Relaxed structures from a DFT study of interstitial Ge in Ge (Fd-3m); at the measured lattice

They can include metastable forms, forms that only their symmetry keeps from distorting, and reference structures, such as a clean host or a free molecule. Many lattices were held, and may come from another functional. Learned potentials proposed many of the starting structures, and made any amorphous part.

A supercell with the defect (217 Ge atoms, charge +2), relaxed in r2SCAN:
217
Lattice="-16.9712 0.0001 0 -0.0001 16.9732 0 0 0 -16.9735" pbc="T T T"
Ge -16.267 0.628 -16.264
Ge -10.59 0.7 -16.269
Ge -4.967 0.7 -16.262
Ge -16.263 3.534 -16.265
Ge -13.355 3.538 -16.267
Ge -7.779 3.535 -16.266
Ge -2.199 3.533 -16.264
Ge -16.262 6.444 -16.268
Ge -10.589 6.373 -16.264
Ge -4.967 6.371 -16.27
Ge -13.427 9.212 -16.264
Ge -7.777 9.2 -16.266
Ge -2.128 9.21 -16.269
Ge -16.264 12.022 -16.266
Ge -10.601 12.024 -16.266
Ge -4.956 12.021 -16.264
Ge -13.429 14.835 -16.269
Ge -7.78 14.846 -16.264
Ge -2.129 14.833 -16.261
Ge -9.182 4.954 -14.852
Ge -11.99 7.811 -14.865
Ge -14.846 10.619 -14.851
Ge -9.184 10.617 -14.855
Ge -6.373 13.428 -14.853
Ge -3.569 16.233 -14.862
Ge -0.802 2.026 -14.757
Ge -11.992 2.098 -14.828
Ge -6.374 2.119 -14.85
Ge -14.762 5.038 -14.764
Ge -3.564 4.974 -14.829
Ge -6.369 7.788 -14.849
Ge -0.73 7.808 -14.829
Ge -3.543 10.614 -14.848
Ge -12.012 13.432 -14.848
Ge -0.709 13.427 -14.849
Ge -14.826 16.238 -14.828
Ge -9.187 16.258 -14.847
Ge -13.425 0.695 -13.425
Ge -7.782 0.701 -13.431
Ge -16.267 3.533 -13.36
Ge -10.59 3.539 -13.431
Ge -4.967 3.531 -13.431
Ge -7.777 6.369 -13.433
Ge -2.134 6.375 -13.426
Ge -16.261 9.21 -13.431
Ge -10.591 9.209 -13.431
Ge -4.955 9.197 -13.434
Ge -13.431 12.024 -13.433
Ge -7.78 12.021 -13.431
Ge -2.128 12.019 -13.431
Ge -16.269 14.834 -13.43
Ge -10.604 14.846 -13.434
Ge -4.968 14.833 -13.427
Ge -2.215 0.614 -13.345
Ge -13.347 6.453 -13.348
Ge -14.826 2.099 -11.995
Ge -9.187 2.118 -12.015
Ge -3.568 2.132 -11.991
Ge -11.99 4.942 -11.994
Ge -6.369 4.956 -12.016
Ge -0.73 4.974 -11.996
Ge -14.858 7.811 -11.993
Ge -9.186 7.785 -12.021
Ge -3.545 7.79 -12.014
Ge -12.015 10.615 -12.021
Ge -6.365 10.61 -12.02
Ge -0.711 10.614 -12.016
Ge -14.844 13.432 -12.016
Ge -9.19 13.436 -12.02
Ge -3.54 13.43 -12.018
Ge -0.697 16.233 -11.991
Ge -12.011 16.257 -12.013
Ge -6.371 16.261 -12.018
Ge -16.269 0.7 -10.591
Ge -10.604 0.705 -10.603
Ge -4.968 0.697 -10.591
Ge -13.43 3.54 -10.592
Ge -7.779 3.534 -10.603
Ge -2.129 3.531 -10.591
Ge -16.261 6.371 -10.592
Ge -10.591 6.372 -10.593
Ge -4.955 6.366 -10.604
Ge -13.428 9.21 -10.593
Ge -7.777 9.196 -10.605
Ge -2.125 9.197 -10.603
Ge -16.266 12.022 -10.603
Ge -10.604 12.024 -10.604
Ge -4.955 12.019 -10.603
Ge -13.435 14.847 -10.603
Ge -7.782 14.846 -10.603
Ge -2.131 14.833 -10.59
Ge -12.013 2.119 -9.189
Ge -6.373 2.123 -9.186
Ge -0.71 2.119 -9.185
Ge -14.847 4.954 -9.186
Ge -9.183 4.953 -9.188
Ge -3.543 4.956 -9.189
Ge -12.015 7.785 -9.191
Ge -6.364 7.784 -9.193
Ge -0.71 7.788 -9.189
Ge -14.847 10.618 -9.188
Ge -9.19 10.611 -9.194
Ge -3.538 10.61 -9.192
Ge -12.017 13.437 -9.193
Ge -6.365 13.436 -9.193
Ge -0.706 13.428 -9.185
Ge -14.845 16.259 -9.189
Ge -9.191 16.264 -9.193
Ge -3.54 16.262 -9.188
Ge -13.432 0.703 -7.78
Ge -7.781 0.702 -7.778
Ge -2.128 0.701 -7.777
Ge -16.265 3.536 -7.779
Ge -10.602 3.536 -7.78
Ge -4.956 3.534 -7.779
Ge -13.431 6.37 -7.78
Ge -7.778 6.369 -7.78
Ge -2.126 6.368 -7.781
Ge -16.265 9.199 -7.78
Ge -10.603 9.197 -7.778
Ge -4.953 9.196 -7.781
Ge -13.431 12.023 -7.78
Ge -7.779 12.022 -7.779
Ge -2.127 12.021 -7.777
Ge -16.267 14.846 -7.779
Ge -10.605 14.848 -7.78
Ge -4.955 14.846 -7.776
Ge -14.847 2.121 -6.375
Ge -9.184 2.125 -6.373
Ge -3.543 2.118 -6.371
Ge -12.011 4.958 -6.374
Ge -6.37 4.953 -6.375
Ge -0.708 4.954 -6.375
Ge -14.842 7.79 -6.374
Ge -9.188 7.785 -6.37
Ge -3.537 7.784 -6.371
Ge -12.015 10.613 -6.37
Ge -6.363 10.611 -6.368
Ge -0.704 10.616 -6.373
Ge -14.848 13.431 -6.375
Ge -9.19 13.438 -6.368
Ge -3.538 13.436 -6.367
Ge -12.017 16.265 -6.371
Ge -6.366 16.264 -6.368
Ge -0.712 16.259 -6.371
Ge -16.262 0.701 -4.967
Ge -10.593 0.701 -4.965
Ge -4.955 0.704 -4.954
Ge -13.428 3.534 -4.968
Ge -7.778 3.536 -4.956
Ge -2.128 3.539 -4.967
Ge -16.266 6.372 -4.968
Ge -10.601 6.368 -4.957
Ge -4.965 6.372 -4.966
Ge -13.432 9.2 -4.957
Ge -7.779 9.197 -4.955
Ge -2.128 9.208 -4.965
Ge -16.265 12.023 -4.956
Ge -10.604 12.022 -4.955
Ge -4.953 12.023 -4.953
Ge -13.428 14.836 -4.966
Ge -7.778 14.848 -4.953
Ge -2.125 14.846 -4.954
Ge -11.991 2.135 -3.566
Ge -0.73 2.098 -3.564
Ge -3.564 4.942 -3.567
Ge -14.823 4.978 -3.566
Ge -0.694 7.809 -3.566
Ge -14.859 16.237 -3.567
Ge -6.369 2.118 -3.545
Ge -9.184 4.958 -3.547
Ge -12.008 7.792 -3.549
Ge -6.367 7.785 -3.542
Ge -14.842 10.617 -3.546
Ge -9.188 10.613 -3.543
Ge -3.537 10.614 -3.541
Ge -12.015 13.434 -3.543
Ge -6.365 13.436 -3.541
Ge -0.711 13.432 -3.545
Ge -9.187 16.264 -3.542
Ge -3.545 16.257 -3.546
Ge -13.348 0.618 -2.209
Ge -16.261 3.537 -2.2
Ge -2.21 6.451 -2.208
Ge -7.778 0.703 -2.126
Ge -2.134 0.694 -2.132
Ge -10.589 3.534 -2.129
Ge -4.967 3.539 -2.128
Ge -13.422 6.379 -2.135
Ge -7.778 6.369 -2.127
Ge -16.266 9.212 -2.129
Ge -10.601 9.2 -2.125
Ge -4.965 9.209 -2.129
Ge -13.431 12.023 -2.126
Ge -7.778 12.023 -2.127
Ge -2.126 12.023 -2.125
Ge -16.261 14.835 -2.128
Ge -10.591 14.836 -2.13
Ge -4.955 14.846 -2.123
Ge -14.762 2.034 -0.793
Ge -0.793 5.036 -0.793
Ge -9.183 2.121 -0.711
Ge -3.564 2.098 -0.731
Ge -11.99 4.978 -0.734
Ge -6.372 4.953 -0.711
Ge -14.822 7.81 -0.734
Ge -9.184 7.79 -0.714
Ge -3.564 7.81 -0.699
Ge -12.01 10.617 -0.714
Ge -6.37 10.618 -0.71
Ge -0.707 10.618 -0.711
Ge -14.846 13.429 -0.71
Ge -9.183 13.432 -0.71
Ge -3.543 13.431 -0.713
Ge -11.99 16.237 -0.699
Ge -0.731 16.237 -0.731
Ge -6.37 16.258 -0.713
